Relaxed structures: Gd3Si5 on BeTe(001)

The contact is strained to fit the semiconductor's face, in one or more orientations, and the learned potential PET-MAD chose the terminations. DFT then relaxed each cell, with the semiconductor's middle held.

A periodic cell with two interfaces (Be48Gd24Si32Te54), relaxed in r2SCAN:
158
Lattice="0 8.0047 0 -12.0071 0 0 3.9874 2.0012 37.5368" pbc="T T T"
Te -8.005 2.001 0
Te -4.002 2.001 0
Te 0 2.001 0
Te -8.005 6.003 0
Te -4.002 6.003 0
Te 0 6.003 0
Be -10.006 2.001 1.415
Be -6.003 2.001 1.415
Be -2.001 2.001 1.415
Be -10.006 6.004 1.415
Be -6.003 6.004 1.415
Be -2.001 6.004 1.415
Te -10.006 4.002 2.83
Te -6.003 4.002 2.83
Te -2.001 4.002 2.83
Te -10.006 8.005 2.83
Te -6.003 8.005 2.83
Te -2.001 8.005 2.83
Be -8.005 4.002 4.245
Be -4.002 4.002 4.245
Be 0 4.002 4.245
Be -8.005 8.005 4.245
Be -4.002 8.005 4.245
Be 0 8.005 4.245
Te -8.006 2.002 5.657
Te -4.003 2.002 5.654
Te -0.001 2.002 5.654
Te -8.006 6.002 5.657
Te -4.003 6.002 5.654
Te -0.001 6.002 5.654
Be -10.009 2.002 7.07
Be -6.003 2.002 7.07
Be -2.002 2.002 7.068
Be -10.009 6.002 7.07
Be -6.003 6.002 7.069
Be -2.002 6.002 7.068
Te -10.012 4.002 8.483
Te -6.003 4.002 8.483
Te -2.003 4.002 8.481
Te -10.012 8.004 8.476
Te -6.002 8.004 8.475
Te -2.004 8.004 8.473
Be -8.008 4.002 9.891
Be -4 4.002 9.9
Be -0.007 4.002 9.9
Be -8.007 8.005 9.878
Be -4.001 8.005 9.887
Be -0.008 8.005 9.887
Te -8.008 1.995 11.281
Te -3.995 1.995 11.295
Te -0.014 1.994 11.295
Te -8.008 6.01 11.281
Te -3.995 6.01 11.295
Te -0.014 6.01 11.295
Gd -10.015 1.981 13.626
Gd -6.002 1.981 13.626
Gd -10.015 6.024 13.626
Gd -6.002 6.024 13.626
Gd -2.005 1.982 13.67
Gd -2.005 6.023 13.67
Si -4.048 4.003 14.604
Si 0.038 4.003 14.604
Si -8.009 4.003 14.67
Si -8.009 8.005 14.704
Si -3.999 8.005 14.748
Si -0.012 8.005 14.748
Si -10.031 4.003 15.91
Si -5.987 4.003 15.911
Si -2.005 4.003 15.863
Si -10.041 8.005 15.938
Si -5.976 8.005 15.939
Gd -8.008 2.01 17.004
Gd -4.018 2.036 17.042
Gd 0.008 2.036 17.042
Gd -8.008 5.995 17.004
Gd -4.018 5.97 17.042
Gd 0.007 5.97 17.042
Si -2.005 8.005 17.959
Si -2.005 4.003 18.223
Si -9.859 4.002 18.288
Si -6.159 4.002 18.288
Si -9.84 8.005 18.315
Si -6.18 8.005 18.316
Si -4.001 8.005 19.267
Si -0.01 8.005 19.267
Si -4.044 4.003 19.353
Si 0.034 4.003 19.352
Gd -5.954 2.004 20.493
Gd -2.005 1.986 20.471
Gd 1.945 2.004 20.493
Gd -5.954 6.001 20.493
Gd -2.005 6.019 20.471
Gd 1.945 6.002 20.493
Si -8.008 4.003 21.446
Si -8.008 8.005 21.471
Si -4.036 8.005 21.638
Si 0.027 8.005 21.638
Si -3.96 4.003 21.708
Si -0.048 4.003 21.707
Si -6.069 4.003 22.842
Si 2.06 4.003 22.842
Si -6.067 8.005 22.851
Si -2.005 8.005 22.932
Si 2.058 8.005 22.85
Gd -8.008 2.011 23.873
Gd -4.092 1.96 23.888
Gd 0.083 1.96 23.887
Gd -8.008 5.995 23.873
Gd -4.092 6.046 23.888
Gd 0.083 6.046 23.888
Te -8.021 4.003 26.232
Te -3.978 4.003 26.197
Te -0.059 4.003 26.195
Te -8.02 8.005 26.229
Te -4.019 8.005 26.26
Te -0.014 8.005 26.259
Be -6.009 4.003 27.621
Be 1.974 4.003 27.619
Be -6.023 8.005 27.646
Be 1.989 8.005 27.644
Be -2.018 4.003 27.652
Be -2.017 8.005 27.659
Te -6.015 2.008 29.044
Te 1.982 2.008 29.044
Te -6.015 5.998 29.044
Te 1.982 5.998 29.043
Te -2.016 2.004 29.06
Te -2.016 6.001 29.06
Be -8.02 2.009 30.459
Be -4.019 2.003 30.468
Be -0.013 2.003 30.468
Be -8.02 5.996 30.459
Be -4.019 6.002 30.468
Be -0.013 6.002 30.468
Te -8.019 4.002 31.878
Te -4.018 4.002 31.879
Te -0.014 4.002 31.879
Te -8.02 8.005 31.868
Te -4.019 8.005 31.878
Te -0.013 8.005 31.877
Be -6.019 4.002 33.292
Be -2.016 4.002 33.292
Be 1.986 4.002 33.292
Be -6.019 8.005 33.292
Be -2.016 8.005 33.292
Be 1.986 8.005 33.292
Te -6.019 2.001 34.707
Te -2.016 2.001 34.707
Te 1.986 2.001 34.707
Te -6.019 6.004 34.707
Te -2.016 6.004 34.707
Te 1.986 6.004 34.707
Be -8.02 2.001 36.122
Be -4.017 2.001 36.122
Be -0.015 2.001 36.122
Be -8.02 6.004 36.122
Be -4.017 6.004 36.122
Be -0.015 6.004 36.122

A periodic cell with two interfaces (Be48Gd24Si33Te54), relaxed in r2SCAN:
159
Lattice="8.0047 0 0 0 12.0071 0 1.9885 0.0012 37.5574" pbc="T T T"
Te 0 2.001 0
Te 4.002 2.001 0
Te 0 6.003 0
Te 4.002 6.003 0
Te 0 10.006 0
Te 4.002 10.006 0
Be 2.001 2.001 1.415
Be 6.003 2.001 1.415
Be 2.001 6.003 1.415
Be 6.003 6.003 1.415
Be 2.001 10.006 1.415
Be 6.003 10.006 1.415
Te 2.001 0 2.83
Te 6.003 0 2.83
Te 2.001 4.002 2.83
Te 6.003 4.002 2.83
Te 2.001 8.005 2.83
Te 6.003 8.005 2.83
Be 4.002 0 4.245
Be 8.005 0 4.245
Be 4.002 4.002 4.245
Be 8.005 4.002 4.245
Be 4.002 8.005 4.245
Be 8.005 8.005 4.245
Te 4.001 2.001 5.654
Te 8.004 2.001 5.654
Te 4.001 6.003 5.654
Te 8.004 6.004 5.654
Te 4.001 10.006 5.653
Te 8.004 10.006 5.653
Be 2 2.002 7.063
Be 6.002 2.002 7.063
Be 2 6.002 7.063
Be 6.002 6.003 7.063
Be 2 10.006 7.062
Be 6.002 10.006 7.062
Te 1.999 0 8.471
Te 6.001 -0.001 8.471
Te 1.998 4.002 8.474
Te 6.002 4.002 8.473
Te 1.998 8.005 8.471
Te 6.001 8.005 8.471
Be 4 0.004 9.878
Be 8.002 0.003 9.879
Be 4 4.003 9.881
Be 8.002 4.003 9.883
Be 4 8.001 9.878
Be 8.002 8.002 9.879
Te 3.999 2 11.285
Te 8.001 1.999 11.286
Te 3.999 6.005 11.285
Te 8.001 6.006 11.286
Te 3.999 10.006 11.28
Te 8.001 10.006 11.281
Gd 1.999 2.014 13.641
Gd 5.998 2.014 13.64
Gd 1.999 5.992 13.64
Gd 5.998 5.992 13.64
Gd 1.998 10.007 13.628
Gd 5.998 10.007 13.628
Si 3.998 0.014 14.627
Si 8 0.012 14.613
Si 3.998 7.993 14.626
Si 8 7.995 14.612
Si 3.998 4.004 14.686
Si 8.001 4.003 14.673
Si 8.001 1.978 15.949
Si 8.001 6.029 15.949
Si 3.998 10.007 15.913
Si 8 10.007 15.904
Si 3.998 1.979 15.964
Si 3.998 6.028 15.964
Gd 1.995 4.004 17.047
Gd 6.001 4.004 17.047
Gd 1.999 0.011 17.082
Gd 5.997 0.011 17.082
Gd 1.999 7.994 17.081
Gd 5.997 7.995 17.081
Si 3.998 10.007 18.24
Si 8.001 10.007 18.232
Si 3.998 2.226 18.331
Si 8.001 2.208 18.306
Si 3.998 5.782 18.331
Si 8.001 5.799 18.307
Si 8 0.065 19.317
Si 7.999 7.944 19.318
Si 3.997 0.062 19.361
Si 3.998 7.947 19.36
Gd 1.999 1.95 20.54
Gd 5.996 1.95 20.539
Gd 2 6.059 20.539
Gd 5.996 6.06 20.539
Gd 1.975 10.008 20.514
Gd 6.021 10.008 20.513
Si 3.998 4.005 21.426
Si 8 4.005 21.47
Si 8.001 0.029 21.665
Si 8.001 7.981 21.665
Si 3.999 8.064 21.74
Si 3.998 11.953 21.74
Si 3.998 2.077 22.85
Si 3.998 5.933 22.85
Si 8 2.085 22.868
Si 8 5.925 22.868
Si 8 10.009 22.944
Gd 1.955 0.092 23.916
Gd 6.041 0.092 23.916
Gd 1.999 4.005 23.887
Gd 5.996 4.005 23.887
Gd 1.955 7.919 23.915
Gd 6.041 7.919 23.916
Te 2.044 10.009 26.191
Te 5.936 10.009 26.19
Te 1.993 2.026 26.279
Te 5.991 2.026 26.278
Te 1.993 5.985 26.278
Te 5.991 5.985 26.278
Be 7.993 10.008 27.589
Be 3.992 2.011 27.677
Be 7.994 2.014 27.669
Be 3.992 5.999 27.676
Be 7.994 5.997 27.669
Be 3.99 10.009 27.671
Te 7.993 8.024 29.045
Te 7.993 11.994 29.044
Te 3.991 0.002 29.075
Te 3.991 4.006 29.094
Te 7.993 4.006 29.089
Te 3.991 8.009 29.075
Be 1.988 4.004 30.497
Be 5.994 4.004 30.497
Be 1.985 8.013 30.479
Be 5.996 8.013 30.479
Be 1.985 12.002 30.478
Be 5.996 12.002 30.479
Te 1.986 1.997 31.898
Te 5.993 1.997 31.898
Te 1.986 6.011 31.898
Te 5.993 6.011 31.898
Te 1.987 10.008 31.898
Te 5.993 10.008 31.898
Be 3.99 2.002 33.312
Be 7.992 2.002 33.312
Be 3.99 6.005 33.312
Be 7.992 6.005 33.312
Be 3.99 10.007 33.312
Be 7.992 10.007 33.312
Te 3.99 0.001 34.727
Te 7.992 0.001 34.727
Te 3.99 4.004 34.727
Te 7.992 4.004 34.727
Te 3.99 8.006 34.727
Te 7.992 8.006 34.727
Be 1.988 0.001 36.142
Be 5.991 0.001 36.142
Be 1.988 4.004 36.142
Be 5.991 4.004 36.142
Be 1.988 8.006 36.142
Be 5.991 8.006 36.142
